Relaxed structures: Pnma YF3(010) on I41/amd HfSiO4(101)

2 cells of YF3(010) on 2 of HfSiO4(101), with [100] along [010]; the film is strained by +2.9% and +2.1% in the plane and −1.6% along its normal. The learned potential PET-MAD placed the film on the substrate, for up to three pairs of terminations. DFT then relaxed up to 6 Å on each side of the interface, with the rest of the substrate held and the rest of the film rigid, and the same atoms of each slab alone.

The interface (72 F, 20 Hf, 80 O, 20 Si and 24 Y atoms), relaxed in r2SCAN+rVV10:
216
Lattice="-3.8999 5.2712 0 -7.1246 -5.2712 0 0 0 56" pbc="T T F"
O -7.156 -3.673 7.261
O -9.506 -0.499 7.26
O -3.993 -0.499 7.26
O -5.543 1.598 7.261
Hf -8.136 -1.942 7.43
Hf -2.623 -1.941 7.43
O -8.148 2.126 7.72
O -2.636 2.126 7.72
Si -10.746 0.205 8.001
Si -5.234 0.205 8.001
O -6.575 -0.786 8.078
O -1.063 -0.786 8.078
Si -4.17 -3.084 9.297
Si -2.558 2.187 9.297
O -8.348 -2.097 9.444
O -2.836 -2.097 9.444
O -6.721 -4.971 9.68
O -5.108 0.3 9.68
O -5.437 -2.504 10.108
O -7.887 0.805 10.108
O -2.375 0.805 10.108
O -3.824 2.768 10.108
Hf -6.819 -0.966 10.395
Hf -1.307 -0.966 10.395
Hf -5.735 -4.242 11.469
Hf -4.123 1.03 11.469
O -7.164 -2.734 11.818
O -8.611 -0.78 11.818
O -3.099 -0.78 11.818
O -5.552 2.537 11.818
O -5.858 -0.256 12.081
O -0.346 -0.256 12.081
O -4.267 -3.157 12.572
Si -8.475 -2.192 12.591
Si -2.963 -2.192 12.591
O -2.654 2.115 12.572
O -6.027 -4.459 13.714
Si -5.719 -0.153 13.694
Si -0.207 -0.153 13.694
O -4.415 0.812 13.714
O -8.336 -2.089 14.204
O -2.823 -2.089 14.204
O -5.58 -1.559 14.491
O -7.023 0.392 14.491
O -1.51 0.392 14.491
O -3.967 3.712 14.491
Hf -4.575 -3.385 14.797
Hf -2.963 1.886 14.797
Hf -7.331 -1.346 15.9
Hf -1.819 -1.346 15.9
O -6.327 -3.171 16.206
O -8.783 0.149 16.206
O -3.271 0.149 16.206
O -4.714 2.1 16.206
O -3.571 -2.642 16.493
O -1.958 2.629 16.493
Si -6.187 -4.578 17.003
O -5.879 -0.271 16.983
O -0.367 -0.271 16.983
Si -4.575 0.693 17.003
Si -8.944 -2.539 18.106
Si -3.431 -2.539 18.106
O -7.64 -1.574 18.125
O -2.127 -1.574 18.125
O -6.048 -4.475 18.616
O -4.436 0.796 18.616
O -4.735 -1.994 18.902
O -7.192 1.326 18.902
O -1.68 1.326 18.902
O -3.123 3.277 18.902
Hf -6.187 -0.5 19.209
Hf -0.675 -0.5 19.209
Hf -5.044 -3.732 20.311
Hf -3.431 1.54 20.311
O -6.496 -2.237 20.617
O -7.939 -0.286 20.617
O -2.427 -0.286 20.617
O -4.883 3.034 20.617
O -6.795 -5.027 20.904
O -5.183 0.244 20.904
O -3.592 -2.657 21.395
Si -7.8 -1.692 21.414
Si -2.288 -1.692 21.414
O -1.979 2.614 21.395
Si -6.656 -4.925 22.517
O -5.352 -3.96 22.537
Si -5.044 0.347 22.517
O -3.74 1.311 22.537
O -7.676 -1.607 23.04
O -2.177 -1.604 23.041
O -4.91 -1.066 23.297
O -6.34 0.898 23.305
O -0.853 0.882 23.29
O -3.294 4.207 23.295
Hf -7.798 2.381 23.634
Hf -2.29 2.389 23.643
Hf -6.664 -0.885 24.71
Hf -1.196 -0.85 24.695
O -8.102 0.606 24.938
O -5.651 -2.691 24.977
O -2.613 0.662 25.009
O -4.073 2.615 24.975
O -8.409 -2.254 25.467
O -3.035 -2.146 25.491
O -6.79 -5.022 25.667
O -5.175 0.231 25.732
Si -9.342 1.195 25.773
Si -3.884 1.252 25.821
O -6.905 -1.051 26.905
O -1.431 -1.023 26.852
Si -8.198 -2.08 27.103
Si -2.77 -1.982 27.118
O -9.184 1.213 27.346
O -3.828 1.39 27.405
Hf -10.857 0.002 27.705
Hf -5.452 0.143 27.808
O -9.486 -1.449 27.858
O -6.434 1.89 27.916
O -7.755 -3.349 28.054
O -3.804 -1.165 28.131
F -5.007 4.092 29.206
F -6.731 -0.768 29.364
F -10.044 0.505 29.635
F -4.847 0.759 29.914
F -2.362 1.407 29.855
F -4.485 -2.649 30.364
Y -3.134 -0.701 30.448
Y -7.412 -3.211 30.581
Y -7.951 0.518 30.624
Y -3.899 2.847 30.596
F -8.967 -1.541 30.713
F -1.018 -0.087 31.277
F -5.965 2.85 31.47
F -6.726 -1.342 31.794
F -9.707 0.881 31.965
F -3.415 1.128 31.999
F -4.182 -1.167 32.575
F -7.187 0.985 32.646
F -3.572 3.537 32.711
F -8.019 -3.372 32.759
Y -6.274 -0.773 33.925
F -1.878 -0.364 33.936
Y -10.514 0.255 33.941
F -5.484 -2.928 34.033
F -8.572 -1.009 33.955
F -5.059 1.43 33.994
Y -2.755 1.859 33.997
Y -6.904 2.843 33.965
F -7.922 -3.62 35.215
F -4.36 -0.984 35.215
F -7.254 0.957 35.215
F -3.692 3.593 35.215
F -6.808 -1.4 36.059
F -9.703 0.536 36.062
F -3.245 1.235 36.059
F -6.141 3.172 36.062
Y -7.153 -3.315 37.32
F -4.68 -2.757 37.318
F -9.026 -1.896 37.319
Y -3.59 -0.68 37.32
F -1.118 -0.121 37.318
Y -7.771 0.304 37.319
F -5.464 0.74 37.319
Y -4.209 2.94 37.319
F -6.809 -1.4 38.581
F -9.702 0.538 38.578
F -3.247 1.235 38.581
F -6.14 3.173 38.578
F -7.92 -3.616 39.426
F -4.358 -0.981 39.426
F -7.255 0.958 39.424
F -3.692 3.593 39.424
F -5.484 -2.959 40.685
F -8.598 -1.184 40.685
Y -6.289 -0.744 40.683
F -1.921 -0.323 40.685
Y -10.47 0.237 40.684
F -5.036 1.451 40.685
Y -2.727 1.892 40.683
Y -6.908 2.873 40.684
F -7.922 -3.62 41.944
F -4.36 -0.984 41.944
F -7.254 0.957 41.944
F -3.692 3.593 41.944
F -6.808 -1.4 42.788
F -9.703 0.536 42.791
F -3.245 1.235 42.788
F -6.141 3.172 42.791
F -4.671 -2.757 44.045
F -9.029 -1.901 44.041
F -1.108 -0.121 44.045
F -5.466 0.735 44.041
Y -7.141 -3.304 44.056
Y -3.579 -0.668 44.056
Y -7.785 0.299 44.055
Y -4.222 2.934 44.055
F -6.834 -1.39 45.335
F -9.702 0.568 45.337
F -3.272 1.246 45.335
F -6.14 3.203 45.337
F -7.973 -3.658 46.138
F -4.41 -1.022 46.138
F -7.203 0.989 46.138
F -3.641 3.625 46.138
Y -6.25 -0.66 47.442
Y -10.572 0.22 47.443
Y -2.688 1.976 47.442
Y -7.01 2.856 47.443
F -5.559 -3.044 47.496
F -8.492 -1.133 47.501
F -1.997 -0.409 47.496
F -4.93 1.503 47.501
F -8.011 -3.75 48.688
F -4.449 -1.114 48.688
F -7.1 1.001 48.689
F -3.537 3.637 48.689

The strained slab of Pnma YF3(010) alone (72 F and 24 Y atoms), relaxed in r2SCAN+rVV10:
96
Lattice="-3.8999 5.2712 0 -7.1246 -5.2712 0 0 0 33.6" pbc="T T F"
F -6.979 -1.464 7.143
F -9.63 0.652 7.143
F -3.416 1.168 7.142
F -6.066 3.287 7.142
F -4.622 -2.679 8.324
F -9.157 -1.959 8.322
F -1.062 -0.044 8.323
F -5.595 0.683 8.325
Y -7.06 -3.316 8.377
Y -3.494 -0.682 8.377
Y -7.836 0.188 8.377
Y -4.274 2.819 8.377
F -6.882 -1.453 9.684
F -9.67 0.563 9.683
F -3.319 1.181 9.684
F -6.107 3.198 9.684
F -7.947 -3.66 10.469
F -4.385 -1.026 10.469
F -7.247 0.936 10.469
F -3.684 3.57 10.468
F -5.514 -2.972 11.764
F -8.618 -1.191 11.766
Y -6.298 -0.748 11.755
F -1.951 -0.336 11.765
Y -10.515 0.21 11.755
F -5.056 1.445 11.765
Y -2.735 1.888 11.755
Y -6.952 2.846 11.755
F -7.945 -3.633 13.013
F -4.383 -0.998 13.013
F -7.277 0.944 13.013
F -3.715 3.579 13.013
F -6.83 -1.414 13.857
F -9.726 0.523 13.86
F -3.268 1.222 13.857
F -6.163 3.158 13.86
Y -7.176 -3.329 15.118
F -4.703 -2.77 15.116
F -9.049 -1.909 15.117
Y -3.613 -0.693 15.118
F -1.141 -0.135 15.116
Y -7.794 0.29 15.117
F -5.487 0.726 15.117
Y -4.232 2.926 15.117
F -6.832 -1.414 16.379
F -9.725 0.524 16.376
F -3.27 1.222 16.379
F -6.163 3.16 16.376
F -7.943 -3.63 17.224
F -4.38 -0.994 17.224
F -7.278 0.944 17.222
F -3.715 3.579 17.222
F -5.506 -2.973 18.483
F -8.621 -1.198 18.483
Y -6.312 -0.757 18.482
F -1.944 -0.337 18.483
Y -10.493 0.223 18.482
F -5.059 1.438 18.483
Y -2.75 1.878 18.482
Y -6.931 2.859 18.482
F -7.945 -3.633 19.742
F -4.383 -0.998 19.742
F -7.277 0.944 19.742
F -3.715 3.579 19.742
F -6.83 -1.414 20.586
F -9.726 0.523 20.589
F -3.268 1.222 20.586
F -6.163 3.158 20.589
F -4.693 -2.771 21.843
F -9.052 -1.914 21.839
F -1.131 -0.135 21.843
F -5.489 0.721 21.839
Y -7.164 -3.317 21.854
Y -3.602 -0.682 21.854
Y -7.807 0.285 21.853
Y -4.245 2.92 21.853
F -6.857 -1.403 23.133
F -9.725 0.554 23.135
F -3.295 1.232 23.133
F -6.163 3.189 23.135
F -7.995 -3.671 23.936
F -4.433 -1.036 23.936
F -7.226 0.975 23.936
F -3.663 3.611 23.936
Y -6.273 -0.674 25.24
Y -10.595 0.206 25.241
Y -2.711 1.962 25.24
Y -7.033 2.842 25.241
F -5.582 -3.058 25.294
F -8.515 -1.146 25.299
F -2.02 -0.422 25.294
F -4.952 1.489 25.299
F -8.034 -3.764 26.486
F -4.471 -1.128 26.486
F -7.122 0.988 26.487
F -3.56 3.623 26.487
